Relaxed structures: GaAs0.4375Sb0.5625/AlAs0.9375Sb0.0625 on In0.125Al0.875As(001)

Each layer is strained to the substrate's lattice, and an alloy is one quasirandom cell.

Bulk AlAs0.9375Sb0.0625, strained in its (001) plane (AlAs0.9375Sb0.0625), relaxed in r2SCAN+rVV10:
{"group": "P-4m2", "cell": {"a": 8.086, "c": 11.352}, "sites": [["Al", "4j", 0, 0.25, 0.1246], ["Al", "4j", 0, 0.262, 0.6325], ["Al", "4k", 0.2507, 0.5, 0.375], ["Al", "4k", 0.2519, 0.5, 0.8773], ["As", "1a", 0, 0, 0], ["As", "1b", 0.5, 0.5, 0], ["As", "1c", 0.5, 0.5, 0.5], ["As", "2g", 0, 0.5, 0.0001], ["As", "2g", 0, 0.5, 0.4995], ["As", "8l", 0.2519, 0.2525, 0.2474], ["Sb", "1d", 0, 0, 0.5]]}

A superlattice of the two layers (24 Al, 32 As, 24 Ga and 16 Sb atoms), relaxed in r2SCAN:
96
Lattice="8.0865 0 0 0 8.0865 0 0 0 35.2555" pbc="T T T"
Ga 8.076 4.062 0.647
Ga 4.055 4.016 0.657
Ga 0.062 8.076 0.743
Ga 3.976 0.027 0.752
As 2.01 0.03 2.217
Sb 2.014 4.037 2.223
Sb 6.073 0.015 2.304
Sb 6.076 4.022 2.283
Ga 2.024 6.172 3.674
Ga 1.964 1.941 3.757
Ga 6.17 2.022 3.939
Ga 6.053 6.057 3.864
As 0.085 2.004 5.33
Sb 4.003 2.008 5.375
Sb 0.062 6.074 5.356
Sb 3.971 6.081 5.379
Ga 0.11 3.93 6.843
Ga 0.095 0.106 6.859
Ga 3.938 0.003 6.994
Ga 3.922 4.042 6.971
As 1.975 0.033 8.415
Sb 6.1 0.037 8.41
As 1.975 4.008 8.418
Sb 6.097 4.012 8.412
Ga 1.937 6.065 9.775
Ga 2.009 2.019 9.875
Ga 6.187 6.081 9.965
Ga 6.063 2.009 10.062
As 0.05 2.009 11.364
As 3.983 1.996 11.362
As 0.077 6.088 11.36
Sb 4.005 6.078 11.378
Ga 0.04 4.048 12.717
Ga 0.101 0.008 12.803
Ga 4.02 3.92 12.83
Ga 3.927 0.111 12.913
Sb 6.111 3.996 14.345
Sb 6.095 0.044 14.354
As 1.975 0.059 14.384
Sb 1.988 4.017 14.397
Ga 2.016 6.179 15.817
Ga 6.057 6.062 15.88
Ga 1.909 1.942 15.959
Ga 6.199 2.019 16.026
As 0.026 1.999 17.532
Sb 4.036 2.003 17.462
Sb 0.012 6.08 17.45
Sb 4.019 6.085 17.452
Al 8.083 0.072 19.031
Al 0.021 3.962 18.994
Al 4.049 0 19.108
Al 4.02 4.043 19.069
As 6.08 4.035 20.418
As 2.005 0.006 20.463
As 6.084 0.007 20.468
As 2.002 4.033 20.459
Al 6.054 2.032 21.85
Al 6.083 6.053 21.844
Al 2.029 2.02 21.862
Al 2.002 6.062 21.855
As 8.082 2.024 23.224
As 4.045 6.06 23.24
As 4.044 2.023 23.266
As 8.083 6.06 23.271
Al 8.082 0.025 24.635
Al 8.085 4.016 24.639
Al 4.042 4.047 24.663
Al 4.044 8.079 24.659
As 2.004 0.02 26.047
As 6.079 0.02 26.049
As 2.004 4.02 26.047
As 6.079 4.02 26.048
Al 1.921 6.061 27.404
Al 6.161 6.062 27.403
Al 2.014 2.023 27.492
Al 6.068 2.021 27.491
As 4.043 2.026 28.898
As 8.083 2.024 28.906
Sb 4.043 6.059 28.905
As 8.083 6.059 28.906
Al 0 0.001 30.308
Al 8.078 4.039 30.327
Al 4.04 0.1 30.394
Al 4.048 3.942 30.414
As 1.999 0.015 31.749
As 6.084 0.015 31.742
As 1.999 4.027 31.76
As 6.084 4.028 31.79
Al 2.032 6.068 33.141
Al 1.99 2.017 33.162
Al 6.092 1.997 33.178
Al 6.055 6.09 33.157
As 4.034 1.996 34.524
As 0.009 6.093 34.53
As 0.005 2 34.58
As 4.036 6.087 34.569
